Relaxed structures from a DFT study of the Ti vacancy on Si/Ti-terminated C49 TiSi2(001)

They can include metastable forms and reference structures, such as a clean host or a free molecule. Learned potentials proposed many of the starting structures, and made any amorphous part.

A slab (Si96Ti47), relaxed in r2SCAN with the first 72 atoms held:
143
Lattice="-7.0539 13.514 0 -14.1078 0 0 0 0 24" pbc="T T F"
Si -12.344 0.788 6.5
Si -8.817 0.788 6.5
Si -5.29 0.788 6.5
Si -1.763 0.788 6.5
Si -14.108 3.374 6.5
Si -10.581 3.374 6.5
Si -7.054 3.374 6.5
Si -3.527 3.374 6.5
Ti -15.871 5.363 6.5
Ti -12.344 5.363 6.5
Ti -8.817 5.363 6.5
Ti -5.29 5.363 6.5
Si -17.635 7.545 6.5
Si -14.108 7.545 6.5
Si -10.581 7.545 6.5
Si -7.054 7.545 6.5
Si -15.871 10.132 6.5
Si -12.344 10.132 6.5
Si -8.817 10.132 6.5
Si -5.29 10.132 6.5
Ti -17.635 12.12 6.5
Ti -14.108 12.12 6.5
Ti -10.581 12.12 6.5
Ti -7.054 12.12 6.5
Ti -14.108 1.394 8.283
Ti -10.581 1.394 8.283
Ti -7.054 1.394 8.283
Ti -3.527 1.394 8.283
Si -15.871 3.382 8.283
Si -12.344 3.382 8.283
Si -8.817 3.382 8.283
Si -5.29 3.382 8.283
Si -14.108 5.969 8.283
Si -10.581 5.969 8.283
Si -7.054 5.969 8.283
Si -3.527 5.969 8.283
Ti -15.871 8.151 8.283
Ti -12.344 8.151 8.283
Ti -8.817 8.151 8.283
Ti -5.29 8.151 8.283
Si -17.635 10.139 8.283
Si -14.108 10.139 8.283
Si -10.581 10.139 8.283
Si -7.054 10.139 8.283
Si -19.398 12.726 8.283
Si -15.871 12.726 8.283
Si -12.344 12.726 8.283
Si -8.817 12.726 8.283
Si -12.344 0.788 10.065
Si -8.817 0.788 10.065
Si -5.29 0.788 10.065
Si -1.763 0.788 10.065
Si -14.108 3.374 10.065
Si -10.581 3.374 10.065
Si -7.054 3.374 10.065
Si -3.527 3.374 10.065
Ti -15.871 5.363 10.065
Ti -12.344 5.363 10.065
Ti -8.817 5.363 10.065
Ti -5.29 5.363 10.065
Si -17.635 7.545 10.065
Si -14.108 7.545 10.065
Si -10.581 7.545 10.065
Si -7.054 7.545 10.065
Si -15.871 10.132 10.065
Si -12.344 10.132 10.065
Si -8.817 10.132 10.065
Si -5.29 10.132 10.065
Ti -17.635 12.12 10.065
Ti -14.108 12.12 10.065
Ti -10.581 12.12 10.065
Ti -7.054 12.12 10.065
Ti -3.532 1.392 11.844
Si -15.87 3.402 11.841
Si -3.527 5.948 11.823
Ti -12.332 8.12 11.799
Si -10.59 10.139 11.831
Ti -14.102 1.375 11.851
Ti -10.58 1.38 11.872
Ti -7.057 1.383 11.857
Si -12.337 3.396 11.861
Si -8.832 3.392 11.858
Si -5.295 3.396 11.851
Si -14.101 6.035 11.874
Si -10.585 6.041 11.884
Si -7.046 6.052 11.883
Ti -15.842 8.138 11.857
Ti -8.839 8.12 11.857
Ti -5.309 8.148 11.873
Si -17.606 10.146 11.862
Si -14.082 10.149 11.876
Si -7.057 10.158 11.876
Si -19.401 12.697 11.854
Si -15.853 12.706 11.86
Si -12.349 12.697 11.861
Si -8.837 12.714 11.851
Si -8.864 10.018 13.531
Si -8.807 0.738 13.63
Si -5.273 0.754 13.632
Si -1.772 0.793 13.618
Ti -15.878 5.415 13.585
Ti -12.366 5.401 13.633
Ti -8.778 5.408 13.625
Ti -5.288 5.407 13.591
Si -17.623 7.498 13.601
Si -12.265 9.902 13.639
Si -19.386 10.12 13.626
Si -12.375 0.688 13.66
Si -14.111 3.404 13.657
Si -7.069 3.405 13.68
Si -3.532 3.427 13.663
Si -15.794 10.12 13.711
Ti -17.602 12.142 13.668
Ti -14.061 12.118 13.704
Ti -10.578 12.13 13.666
Ti -7.128 12.133 13.672
Si -10.579 3.419 13.756
Si -10.616 7.482 13.768
Si -13.925 7.569 13.778
Si -7.176 7.619 13.773
Ti -10.6 1.33 15.317
Ti -14.114 1.427 15.312
Ti -7.039 1.397 15.305
Ti -3.535 1.485 15.31
Ti -15.873 8.053 15.316
Ti -5.192 8.145 15.335
Si -12.395 3.387 15.386
Si -15.863 3.468 15.372
Si -5.298 3.453 15.367
Si -14.012 9.896 15.432
Si -17.581 10.124 15.354
Si -8.832 3.354 15.457
Si -14.159 5.989 15.523
Si -3.522 6.08 15.48
Si -15.853 12.91 15.543
Si -6.886 6.133 15.564
Si -19.502 12.837 15.627
Si -12.328 13.009 15.644
Si -8.875 13.103 15.642
Si -6.375 10.514 15.748
Si -8.819 10.757 15.73
Ti -11.572 10.684 15.843
Si -9.011 5.549 16.331

A slab (Si96Ti47), relaxed in r2SCAN with the first 72 atoms held:
143
Lattice="-7.0539 13.514 0 -14.1078 0 0 0 0 24" pbc="T T F"
Si -12.344 0.788 6.5
Si -8.817 0.788 6.5
Si -5.29 0.788 6.5
Si -1.763 0.788 6.5
Si -14.108 3.374 6.5
Si -10.581 3.374 6.5
Si -7.054 3.374 6.5
Si -3.527 3.374 6.5
Ti -15.871 5.363 6.5
Ti -12.344 5.363 6.5
Ti -8.817 5.363 6.5
Ti -5.29 5.363 6.5
Si -17.635 7.545 6.5
Si -14.108 7.545 6.5
Si -10.581 7.545 6.5
Si -7.054 7.545 6.5
Si -15.871 10.132 6.5
Si -12.344 10.132 6.5
Si -8.817 10.132 6.5
Si -5.29 10.132 6.5
Ti -17.635 12.12 6.5
Ti -14.108 12.12 6.5
Ti -10.581 12.12 6.5
Ti -7.054 12.12 6.5
Ti -14.108 1.394 8.283
Ti -10.581 1.394 8.283
Ti -7.054 1.394 8.283
Ti -3.527 1.394 8.283
Si -15.871 3.382 8.283
Si -12.344 3.382 8.283
Si -8.817 3.382 8.283
Si -5.29 3.382 8.283
Si -14.108 5.969 8.283
Si -10.581 5.969 8.283
Si -7.054 5.969 8.283
Si -3.527 5.969 8.283
Ti -15.871 8.151 8.283
Ti -12.344 8.151 8.283
Ti -8.817 8.151 8.283
Ti -5.29 8.151 8.283
Si -17.635 10.139 8.283
Si -14.108 10.139 8.283
Si -10.581 10.139 8.283
Si -7.054 10.139 8.283
Si -19.398 12.726 8.283
Si -15.871 12.726 8.283
Si -12.344 12.726 8.283
Si -8.817 12.726 8.283
Si -12.344 0.788 10.065
Si -8.817 0.788 10.065
Si -5.29 0.788 10.065
Si -1.763 0.788 10.065
Si -14.108 3.374 10.065
Si -10.581 3.374 10.065
Si -7.054 3.374 10.065
Si -3.527 3.374 10.065
Ti -15.871 5.363 10.065
Ti -12.344 5.363 10.065
Ti -8.817 5.363 10.065
Ti -5.29 5.363 10.065
Si -17.635 7.545 10.065
Si -14.108 7.545 10.065
Si -10.581 7.545 10.065
Si -7.054 7.545 10.065
Si -15.871 10.132 10.065
Si -12.344 10.132 10.065
Si -8.817 10.132 10.065
Si -5.29 10.132 10.065
Ti -17.635 12.12 10.065
Ti -14.108 12.12 10.065
Ti -10.581 12.12 10.065
Ti -7.054 12.12 10.065
Ti -3.532 1.388 11.841
Si -15.873 3.397 11.837
Si -5.284 3.395 11.84
Si -3.527 5.947 11.816
Ti -12.338 8.121 11.795
Si -10.588 10.141 11.825
Si -8.833 12.708 11.85
Ti -14.093 1.38 11.859
Ti -10.581 1.365 11.866
Ti -7.055 1.386 11.854
Si -12.341 3.404 11.865
Si -8.822 3.411 11.865
Si -14.09 6.032 11.878
Si -7.07 6.041 11.892
Si -10.58 6.071 11.912
Ti -15.842 8.14 11.859
Ti -8.838 8.12 11.85
Ti -5.314 8.143 11.864
Si -17.604 10.146 11.865
Si -14.086 10.15 11.876
Si -7.061 10.153 11.878
Si -19.4 12.689 11.855
Si -15.853 12.703 11.863
Si -12.35 12.696 11.861
Si -8.868 10 13.538
Si -8.801 0.74 13.638
Si -5.271 0.748 13.629
Si -1.775 0.786 13.613
Si -14.12 3.42 13.64
Si -7.04 3.419 13.643
Ti -15.882 5.416 13.573
Ti -5.277 5.414 13.575
Si -17.63 7.495 13.6
Si -12.271 9.902 13.63
Si -5.283 10.107 13.627
Si -12.367 0.665 13.671
Si -10.579 3.316 13.655
Si -3.529 3.429 13.659
Ti -12.336 5.405 13.68
Ti -8.819 5.398 13.69
Si -15.801 10.124 13.714
Ti -17.602 12.14 13.677
Ti -14.063 12.12 13.708
Ti -10.574 12.124 13.659
Ti -7.126 12.131 13.677
Si -13.927 7.564 13.781
Si -10.638 7.588 13.775
Si -7.198 7.558 13.798
Ti -14.133 1.417 15.309
Ti -10.589 1.367 15.336
Ti -7.014 1.404 15.31
Ti -3.535 1.493 15.306
Ti -15.891 8.056 15.317
Ti -5.223 8.112 15.335
Si -12.479 3.338 15.441
Si -8.672 3.342 15.446
Si -15.859 3.478 15.372
Si -5.303 3.473 15.368
Si -14.008 9.888 15.433
Si -17.585 10.112 15.372
Si -14.218 6.005 15.545
Si -3.538 6.071 15.478
Si -6.891 6.09 15.585
Si -19.49 12.847 15.646
Si -15.853 12.92 15.554
Si -12.313 13.001 15.645
Si -8.889 13.097 15.64
Si -10.576 4.72 15.721
Si -8.807 10.757 15.73
Si -6.357 10.524 15.752
Ti -11.564 10.666 15.832

A slab (Si96Ti47), relaxed in r2SCAN with the first 72 atoms held:
143
Lattice="-7.0539 13.514 0 -14.1078 0 0 0 0 24" pbc="T T F"
Si -12.344 0.788 6.5
Si -8.817 0.788 6.5
Si -5.29 0.788 6.5
Si -1.763 0.788 6.5
Si -14.108 3.374 6.5
Si -10.581 3.374 6.5
Si -7.054 3.374 6.5
Si -3.527 3.374 6.5
Ti -15.871 5.363 6.5
Ti -12.344 5.363 6.5
Ti -8.817 5.363 6.5
Ti -5.29 5.363 6.5
Si -17.635 7.545 6.5
Si -14.108 7.545 6.5
Si -10.581 7.545 6.5
Si -7.054 7.545 6.5
Si -15.871 10.132 6.5
Si -12.344 10.132 6.5
Si -8.817 10.132 6.5
Si -5.29 10.132 6.5
Ti -17.635 12.12 6.5
Ti -14.108 12.12 6.5
Ti -10.581 12.12 6.5
Ti -7.054 12.12 6.5
Ti -14.108 1.394 8.283
Ti -10.581 1.394 8.283
Ti -7.054 1.394 8.283
Ti -3.527 1.394 8.283
Si -15.871 3.382 8.283
Si -12.344 3.382 8.283
Si -8.817 3.382 8.283
Si -5.29 3.382 8.283
Si -14.108 5.969 8.283
Si -10.581 5.969 8.283
Si -7.054 5.969 8.283
Si -3.527 5.969 8.283
Ti -15.871 8.151 8.283
Ti -12.344 8.151 8.283
Ti -8.817 8.151 8.283
Ti -5.29 8.151 8.283
Si -17.635 10.139 8.283
Si -14.108 10.139 8.283
Si -10.581 10.139 8.283
Si -7.054 10.139 8.283
Si -19.398 12.726 8.283
Si -15.871 12.726 8.283
Si -12.344 12.726 8.283
Si -8.817 12.726 8.283
Si -12.344 0.788 10.065
Si -8.817 0.788 10.065
Si -5.29 0.788 10.065
Si -1.763 0.788 10.065
Si -14.108 3.374 10.065
Si -10.581 3.374 10.065
Si -7.054 3.374 10.065
Si -3.527 3.374 10.065
Ti -15.871 5.363 10.065
Ti -12.344 5.363 10.065
Ti -8.817 5.363 10.065
Ti -5.29 5.363 10.065
Si -17.635 7.545 10.065
Si -14.108 7.545 10.065
Si -10.581 7.545 10.065
Si -7.054 7.545 10.065
Si -15.871 10.132 10.065
Si -12.344 10.132 10.065
Si -8.817 10.132 10.065
Si -5.29 10.132 10.065
Ti -17.635 12.12 10.065
Ti -14.108 12.12 10.065
Ti -10.581 12.12 10.065
Ti -7.054 12.12 10.065
Ti -14.106 1.354 11.829
Ti -3.519 1.376 11.841
Si -12.336 3.372 11.838
Si -5.293 3.382 11.836
Si -1.776 3.375 11.828
Si -7.052 5.957 11.806
Ti -8.829 8.143 11.844
Si -17.673 10.149 11.829
Si -10.577 10.144 11.84
Si -7.066 10.149 11.839
Si -19.402 12.708 11.845
Si -8.812 12.718 11.847
Ti -10.583 1.389 11.859
Ti -7.06 1.387 11.863
Si -8.822 3.4 11.859
Si -14.124 6.009 11.869
Si -3.53 6.037 11.865
Si -10.578 6.058 11.879
Ti -15.838 8.135 11.912
Ti -12.376 8.138 11.899
Ti -5.274 8.143 11.864
Si -14.075 10.15 11.915
Si -15.864 12.723 11.863
Si -12.333 12.717 11.863
Ti -12.351 5.322 13.539
Ti -5.311 5.375 13.53
Si -15.987 10.202 13.474
Si -12.339 0.708 13.649
Si -8.829 0.792 13.639
Si -5.282 0.801 13.618
Si -1.751 0.76 13.623
Si -14.125 3.321 13.62
Ti -15.925 5.302 13.589
Ti -8.789 5.432 13.583
Si -7.039 7.504 13.594
Si -8.825 10.114 13.643
Si -5.307 10.128 13.606
Si -10.576 3.448 13.721
Si -7.046 3.427 13.698
Si -3.537 3.385 13.668
Si -12.183 10.255 13.672
Ti -17.632 12.178 13.654
Ti -14.102 12.214 13.696
Ti -10.538 12.181 13.67
Ti -7.075 12.15 13.652
Si -17.53 7.475 13.812
Si -10.69 7.53 13.79
Si -14.126 7.133 13.969
Ti -14.113 9.413 14.809
Ti -14.1 1.354 15.325
Ti -10.614 1.444 15.33
Ti -7.024 1.439 15.325
Ti -3.519 1.388 15.321
Ti -8.75 8.079 15.308
Ti -5.354 8.17 15.312
Si -15.839 3.404 15.39
Si -12.435 3.379 15.366
Si -8.825 3.431 15.448
Si -5.24 3.462 15.398
Si -10.509 9.987 15.401
Si -7.107 10.156 15.361
Si -6.808 6.085 15.526
Si -8.805 12.909 15.536
Si -12.335 12.972 15.528
Si -14.094 5.309 15.599
Si -3.798 6.029 15.632
Si -19.341 12.891 15.646
Si -15.878 13.139 15.68
Si -18.46 10.618 15.769
Si -16.057 10.821 15.752
Si -8.937 5.62 16.321

A slab (Si96Ti47), relaxed in r2SCAN with the first 72 atoms held:
143
Lattice="-7.0539 13.514 0 -14.1078 0 0 0 0 24" pbc="T T F"
Si -12.344 0.788 6.5
Si -8.817 0.788 6.5
Si -5.29 0.788 6.5
Si -1.763 0.788 6.5
Si -14.108 3.374 6.5
Si -10.581 3.374 6.5
Si -7.054 3.374 6.5
Si -3.527 3.374 6.5
Ti -15.871 5.363 6.5
Ti -12.344 5.363 6.5
Ti -8.817 5.363 6.5
Ti -5.29 5.363 6.5
Si -17.635 7.545 6.5
Si -14.108 7.545 6.5
Si -10.581 7.545 6.5
Si -7.054 7.545 6.5
Si -15.871 10.132 6.5
Si -12.344 10.132 6.5
Si -8.817 10.132 6.5
Si -5.29 10.132 6.5
Ti -17.635 12.12 6.5
Ti -14.108 12.12 6.5
Ti -10.581 12.12 6.5
Ti -7.054 12.12 6.5
Ti -14.108 1.394 8.283
Ti -10.581 1.394 8.283
Ti -7.054 1.394 8.283
Ti -3.527 1.394 8.283
Si -15.871 3.382 8.283
Si -12.344 3.382 8.283
Si -8.817 3.382 8.283
Si -5.29 3.382 8.283
Si -14.108 5.969 8.283
Si -10.581 5.969 8.283
Si -7.054 5.969 8.283
Si -3.527 5.969 8.283
Ti -15.871 8.151 8.283
Ti -12.344 8.151 8.283
Ti -8.817 8.151 8.283
Ti -5.29 8.151 8.283
Si -17.635 10.139 8.283
Si -14.108 10.139 8.283
Si -10.581 10.139 8.283
Si -7.054 10.139 8.283
Si -19.398 12.726 8.283
Si -15.871 12.726 8.283
Si -12.344 12.726 8.283
Si -8.817 12.726 8.283
Si -12.344 0.788 10.065
Si -8.817 0.788 10.065
Si -5.29 0.788 10.065
Si -1.763 0.788 10.065
Si -14.108 3.374 10.065
Si -10.581 3.374 10.065
Si -7.054 3.374 10.065
Si -3.527 3.374 10.065
Ti -15.871 5.363 10.065
Ti -12.344 5.363 10.065
Ti -8.817 5.363 10.065
Ti -5.29 5.363 10.065
Si -17.635 7.545 10.065
Si -14.108 7.545 10.065
Si -10.581 7.545 10.065
Si -7.054 7.545 10.065
Si -15.871 10.132 10.065
Si -12.344 10.132 10.065
Si -8.817 10.132 10.065
Si -5.29 10.132 10.065
Ti -17.635 12.12 10.065
Ti -14.108 12.12 10.065
Ti -10.581 12.12 10.065
Ti -7.054 12.12 10.065
Ti -15.889 8.133 11.745
Si -7.03 5.965 11.834
Ti -12.364 8.139 11.842
Si -14.102 10.168 11.803
Si -15.854 12.7 11.848
Ti -14.102 1.374 11.861
Ti -10.58 1.387 11.866
Ti -7.055 1.393 11.86
Ti -3.526 1.385 11.852
Si -15.869 3.397 11.86
Si -12.35 3.403 11.88
Si -8.825 3.404 11.865
Si -5.285 3.4 11.859
Si -14.119 6.029 11.884
Si -10.594 6.034 11.895
Si -3.514 6.01 11.871
Ti -8.832 8.131 11.866
Ti -5.272 8.143 11.862
Si -17.616 10.147 11.866
Si -10.58 10.133 11.878
Si -7.083 10.143 11.872
Si -19.394 12.694 11.854
Si -12.341 12.702 11.859
Si -8.828 12.717 11.865
Si -8.813 0.742 13.627
Si -5.295 0.751 13.622
Si -1.764 0.773 13.633
Ti -12.408 5.406 13.648
Ti -8.784 5.433 13.596
Ti -5.246 5.388 13.623
Si -7.025 7.51 13.634
Si -15.732 9.925 13.572
Si -19.386 10.12 13.619
Si -12.383 10.14 13.598
Si -12.316 0.673 13.662
Si -14.118 3.392 13.728
Si -10.598 3.447 13.721
Si -7.053 3.421 13.682
Si -3.527 3.397 13.722
Ti -15.864 5.42 13.656
Si -17.507 7.638 13.653
Si -14.275 7.67 13.651
Si -8.881 10.098 13.727
Ti -17.57 12.103 13.658
Ti -14.12 12.119 13.671
Ti -10.593 12.122 13.687
Ti -7.086 12.129 13.679
Si -10.709 7.522 13.796
Ti -14.079 1.331 15.325
Ti -10.594 1.404 15.315
Ti -7.026 1.415 15.309
Ti -3.535 1.353 15.328
Ti -8.776 8.032 15.33
Ti -5.285 8.15 15.318
Si -1.78 3.337 15.39
Si -12.37 3.396 15.398
Si -8.83 3.417 15.44
Si -5.305 3.395 15.388
Si -10.808 9.728 15.401
Si -7.071 10.102 15.369
Ti -13.692 9.257 15.543
Si -12.377 12.925 15.544
Si -8.819 12.913 15.531
Si -6.794 6.048 15.555
Si -19.303 12.817 15.633
Si -17.29 6.532 15.66
Si -14.689 6.748 15.719
Si -15.844 13.083 15.663
Si -18.312 10.534 15.757
Si -15.866 10.734 15.769
Si -8.939 5.599 16.331

A slab (Si96Ti47), relaxed in r2SCAN with the first 72 atoms held:
143
Lattice="-7.0539 13.514 0 -14.1078 0 0 0 0 24" pbc="T T F"
Si -12.344 0.788 6.5
Si -8.817 0.788 6.5
Si -5.29 0.788 6.5
Si -1.763 0.788 6.5
Si -14.108 3.374 6.5
Si -10.581 3.374 6.5
Si -7.054 3.374 6.5
Si -3.527 3.374 6.5
Ti -15.871 5.363 6.5
Ti -12.344 5.363 6.5
Ti -8.817 5.363 6.5
Ti -5.29 5.363 6.5
Si -17.635 7.545 6.5
Si -14.108 7.545 6.5
Si -10.581 7.545 6.5
Si -7.054 7.545 6.5
Si -15.871 10.132 6.5
Si -12.344 10.132 6.5
Si -8.817 10.132 6.5
Si -5.29 10.132 6.5
Ti -17.635 12.12 6.5
Ti -14.108 12.12 6.5
Ti -10.581 12.12 6.5
Ti -7.054 12.12 6.5
Ti -14.108 1.394 8.283
Ti -10.581 1.394 8.283
Ti -7.054 1.394 8.283
Ti -3.527 1.394 8.283
Si -15.871 3.382 8.283
Si -12.344 3.382 8.283
Si -8.817 3.382 8.283
Si -5.29 3.382 8.283
Si -14.108 5.969 8.283
Si -10.581 5.969 8.283
Si -7.054 5.969 8.283
Si -3.527 5.969 8.283
Ti -15.871 8.151 8.283
Ti -12.344 8.151 8.283
Ti -8.817 8.151 8.283
Ti -5.29 8.151 8.283
Si -17.635 10.139 8.283
Si -14.108 10.139 8.283
Si -10.581 10.139 8.283
Si -7.054 10.139 8.283
Si -19.398 12.726 8.283
Si -15.871 12.726 8.283
Si -12.344 12.726 8.283
Si -8.817 12.726 8.283
Si -12.344 0.788 10.065
Si -8.817 0.788 10.065
Si -5.29 0.788 10.065
Si -1.763 0.788 10.065
Si -14.108 3.374 10.065
Si -10.581 3.374 10.065
Si -7.054 3.374 10.065
Si -3.527 3.374 10.065
Ti -15.871 5.363 10.065
Ti -12.344 5.363 10.065
Ti -8.817 5.363 10.065
Ti -5.29 5.363 10.065
Si -17.635 7.545 10.065
Si -14.108 7.545 10.065
Si -10.581 7.545 10.065
Si -7.054 7.545 10.065
Si -15.871 10.132 10.065
Si -12.344 10.132 10.065
Si -8.817 10.132 10.065
Si -5.29 10.132 10.065
Ti -17.635 12.12 10.065
Ti -14.108 12.12 10.065
Ti -10.581 12.12 10.065
Ti -7.054 12.12 10.065
Ti -10.582 1.384 11.847
Si -10.576 5.957 11.84
Ti -15.865 8.134 11.839
Ti -12.353 8.14 11.846
Ti -8.811 8.137 11.844
Ti -5.287 8.14 11.836
Si -7.054 10.149 11.844
Si -10.577 10.15 11.842
Si -12.354 12.702 11.848
Si -8.81 12.724 11.846
Ti -14.104 1.394 11.851
Ti -7.051 1.385 11.856
Ti -3.53 1.385 11.855
Si -15.868 3.405 11.861
Si -12.348 3.405 11.863
Si -8.814 3.395 11.857
Si -5.291 3.398 11.857
Si -7.057 5.967 11.857
Si -14.103 6.052 11.9
Si -3.535 6.058 11.897
Si -17.627 10.148 11.854
Si -14.123 10.137 11.866
Si -19.394 12.716 11.853
Si -15.872 12.69 11.851
Si -5.294 0.717 13.634
Si -12.339 0.76 13.627
Si -8.826 0.755 13.615
Si -1.748 0.774 13.622
Ti -15.902 5.39 13.634
Ti -12.335 5.412 13.632
Ti -5.285 5.394 13.65
Si -10.575 7.527 13.594
Si -7.037 7.551 13.617
Ti -10.568 12.16 13.641
Ti -7.053 12.154 13.646
Si -10.576 3.382 13.688
Si -7.061 3.38 13.695
Si -3.528 3.387 13.687
Ti -8.83 5.387 13.669
Si -17.509 7.717 13.741
Si -12.339 10.143 13.654
Si -5.304 10.127 13.668
Si -8.812 10.152 13.679
Ti -17.625 12.121 13.672
Ti -14.132 12.116 13.673
Si -14.109 3.428 13.766
Si -14.192 7.527 13.811
Si -15.888 10.013 13.764
Ti -7.074 1.333 15.315
Ti -3.514 1.333 15.318
Ti -14.094 1.363 15.331
Ti -10.58 1.366 15.316
Ti -8.838 8.145 15.293
Ti -5.302 8.117 15.34
Ti -12.252 8.169 15.285
Si -5.286 3.272 15.406
Si -1.792 3.341 15.392
Si -12.306 3.366 15.387
Si -8.816 3.354 15.397
Si -14.043 9.994 15.363
Si -17.728 10.081 15.391
Si -7.065 10.128 15.381
Si -10.585 10.169 15.357
Si -10.645 6.145 15.505
Si -3.357 6.166 15.481
Si -19.384 12.899 15.528
Si -15.893 12.909 15.522
Si -12.349 12.857 15.531
Si -8.79 12.888 15.511
Si -7.204 6.194 15.559
Si -5.261 5.35 16.557

A slab (Si96Ti47), relaxed in r2SCAN with the first 72 atoms held:
143
Lattice="-7.0539 13.514 0 -14.1078 0 0 0 0 24" pbc="T T F"
Si -12.344 0.788 6.5
Si -8.817 0.788 6.5
Si -5.29 0.788 6.5
Si -1.763 0.788 6.5
Si -14.108 3.374 6.5
Si -10.581 3.374 6.5
Si -7.054 3.374 6.5
Si -3.527 3.374 6.5
Ti -15.871 5.363 6.5
Ti -12.344 5.363 6.5
Ti -8.817 5.363 6.5
Ti -5.29 5.363 6.5
Si -17.635 7.545 6.5
Si -14.108 7.545 6.5
Si -10.581 7.545 6.5
Si -7.054 7.545 6.5
Si -15.871 10.132 6.5
Si -12.344 10.132 6.5
Si -8.817 10.132 6.5
Si -5.29 10.132 6.5
Ti -17.635 12.12 6.5
Ti -14.108 12.12 6.5
Ti -10.581 12.12 6.5
Ti -7.054 12.12 6.5
Ti -14.108 1.394 8.283
Ti -10.581 1.394 8.283
Ti -7.054 1.394 8.283
Ti -3.527 1.394 8.283
Si -15.871 3.382 8.283
Si -12.344 3.382 8.283
Si -8.817 3.382 8.283
Si -5.29 3.382 8.283
Si -14.108 5.969 8.283
Si -10.581 5.969 8.283
Si -7.054 5.969 8.283
Si -3.527 5.969 8.283
Ti -15.871 8.151 8.283
Ti -12.344 8.151 8.283
Ti -8.817 8.151 8.283
Ti -5.29 8.151 8.283
Si -17.635 10.139 8.283
Si -14.108 10.139 8.283
Si -10.581 10.139 8.283
Si -7.054 10.139 8.283
Si -19.398 12.726 8.283
Si -15.871 12.726 8.283
Si -12.344 12.726 8.283
Si -8.817 12.726 8.283
Si -12.344 0.788 10.065
Si -8.817 0.788 10.065
Si -5.29 0.788 10.065
Si -1.763 0.788 10.065
Si -14.108 3.374 10.065
Si -10.581 3.374 10.065
Si -7.054 3.374 10.065
Si -3.527 3.374 10.065
Ti -15.871 5.363 10.065
Ti -12.344 5.363 10.065
Ti -8.817 5.363 10.065
Ti -5.29 5.363 10.065
Si -17.635 7.545 10.065
Si -14.108 7.545 10.065
Si -10.581 7.545 10.065
Si -7.054 7.545 10.065
Si -15.871 10.132 10.065
Si -12.344 10.132 10.065
Si -8.817 10.132 10.065
Si -5.29 10.132 10.065
Ti -17.635 12.12 10.065
Ti -14.108 12.12 10.065
Ti -10.581 12.12 10.065
Ti -7.054 12.12 10.065
Ti -14.11 1.381 11.842
Ti -10.586 1.375 11.849
Ti -7.063 1.37 11.843
Si -8.812 3.348 11.825
Si -15.878 3.397 11.843
Si -5.292 3.39 11.847
Si -3.533 5.945 11.824
Si -7.011 6.042 11.844
Ti -15.859 8.141 11.845
Si -17.632 10.155 11.826
Si -14.097 10.157 11.842
Si -7.001 10.158 11.814
Si -19.4 12.719 11.841
Si -15.887 12.725 11.841
Ti -3.528 1.381 11.851
Si -12.352 3.387 11.852
Si -14.113 6.05 11.877
Si -10.577 6.017 11.894
Ti -12.307 8.145 11.897
Ti -8.847 8.135 11.905
Ti -5.295 8.15 11.863
Si -10.63 10.156 11.94
Si -12.352 12.714 11.859
Si -8.83 12.724 11.867
Ti -8.691 5.297 13.501
Si -8.67 10.21 13.454
Si -12.366 0.729 13.648
Si -8.838 0.737 13.643
Si -5.3 0.805 13.614
Si -1.761 0.822 13.628
Ti -15.893 5.407 13.591
Ti -12.413 5.359 13.619
Ti -5.296 5.385 13.611
Si -17.625 7.495 13.598
Si -19.375 10.129 13.603
Si -15.886 10.126 13.593
Ti -17.638 12.159 13.633
Ti -14.158 12.195 13.649
Ti -7.057 12.182 13.647
Si -14.133 3.397 13.662
Si -10.585 3.375 13.697
Si -7.05 3.37 13.69
Si -3.546 3.412 13.684
Si -7.133 7.579 13.727
Ti -10.588 12.214 13.697
Si -13.966 7.572 13.787
Si -12.563 10.245 13.75
Si -10.422 7.058 14.02
Ti -10.556 9.383 14.704
Ti -10.609 1.345 15.332
Ti -14.1 1.445 15.325
Ti -7.069 1.385 15.322
Ti -3.555 1.442 15.327
Ti -15.897 8.122 15.309
Ti -5.195 8.158 15.327
Si -17.579 10.178 15.349
Si -15.886 3.44 15.377
Si -12.38 3.406 15.367
Si -8.878 3.4 15.424
Si -5.316 3.424 15.394
Si -14.201 6.041 15.533
Si -3.511 6.12 15.497
Si -14.389 10.243 15.458
Si -12.353 12.982 15.526
Si -6.956 6.164 15.558
Si -19.477 12.887 15.626
Si -15.882 12.859 15.55
Si -8.668 10.818 15.728
Si -8.821 13.135 15.658
Si -6.268 10.583 15.751
Si -9.277 5.753 16.033
